Trigonal Li2TiBr6 from first principles

This crystal was built from Li2HfBr6 (P-31m; itself a constructed crystal) by replacing Hf by Ti.

VASP relaxed the cell in rev-vdW-DF2, with PBE PAW potentials (Li_sv, Ti_sv, Br), a 520 eV cutoff, Gaussian smearing of 0.02 eV. That geometry also served for the hybrid HSE06+D3(BJ) (VASP). A copy was also relaxed with the machine-learned potential MACE-MPA-0+D3(BJ).

Computing times, on virtual CPUs of a shared Intel Xeon server
Method | k-points | One run
rev-vdW-DF2 (VASP) | 5×5×4 | not given
TASK (GPAW) | 5×5×4 | 1.9 min on 2 CPUs
RS-DDH (VASP) | 3×3×2 | not given
HSE06+D3(BJ) (VASP) | 3×3×3 | not given
MACE-MPA-0+D3(BJ) | n/a | under 1 s on 1 CPU
One run is the wall time to compute the 9-atom cell from scratch, at fixed geometry with those k-points, plus any analysis of its bands, orbitals and charges, which differs between methods. One run of RS-DDH (VASP) leaves out the run for its permittivity. Semilocal runs correct the energies, forces and stresses of HSE06+D3(BJ) (VASP) for a coarse k-mesh, and a single run's time leaves them out.

The formation energy's elemental references include the Br2 molecule. The HSE06+D3(BJ) k-mesh is coarse, which can put its gap about 0.05 eV off.

The crystal is trigonal (P-31m). Its primitive cell in JSON:
{"lattice_angstrom": [[6.5318, 0.0, 0.0], [-3.2659, 5.6567, 0.0], [0.0, 0.0, 6.1356]], "species": ["Li", "Li", "Br", "Br", "Br", "Br", "Br", "Br", "Ti"], "fractional": [[0.3333, 0.6667, 0.0], [0.6667, 0.3333, 0.0], [0.3142, 0.0, 0.2406], [0.6858, 0.0, 0.7594], [0.0, 0.3142, 0.2406], [0.0, 0.6858, 0.7594], [0.6858, 0.6858, 0.2406], [0.3142, 0.3142, 0.7594], [0.0, 0.0, 0.0]]}

Band gap (eV): rev-vdW-DF2 gives 1.39, HSE06+D3(BJ) gives 2.57
Formation energy (eV/atom): rev-vdW-DF2 gives −1.605, MACE-MPA-0+D3(BJ) gives −1.623
Volume per atom (Å³): rev-vdW-DF2 gives 25.19, MACE-MPA-0+D3(BJ) gives 25.13
Bulk modulus (GPa): rev-vdW-DF2 gives 17, MACE-MPA-0+D3(BJ) gives 18

In rev-vdW-DF2 the gap is nearly direct; the valence edge is mainly Br p; the conduction edge is mainly Ti d.

At 0 K, rev-vdW-DF2 finds no imaginary vibration at the zone centre.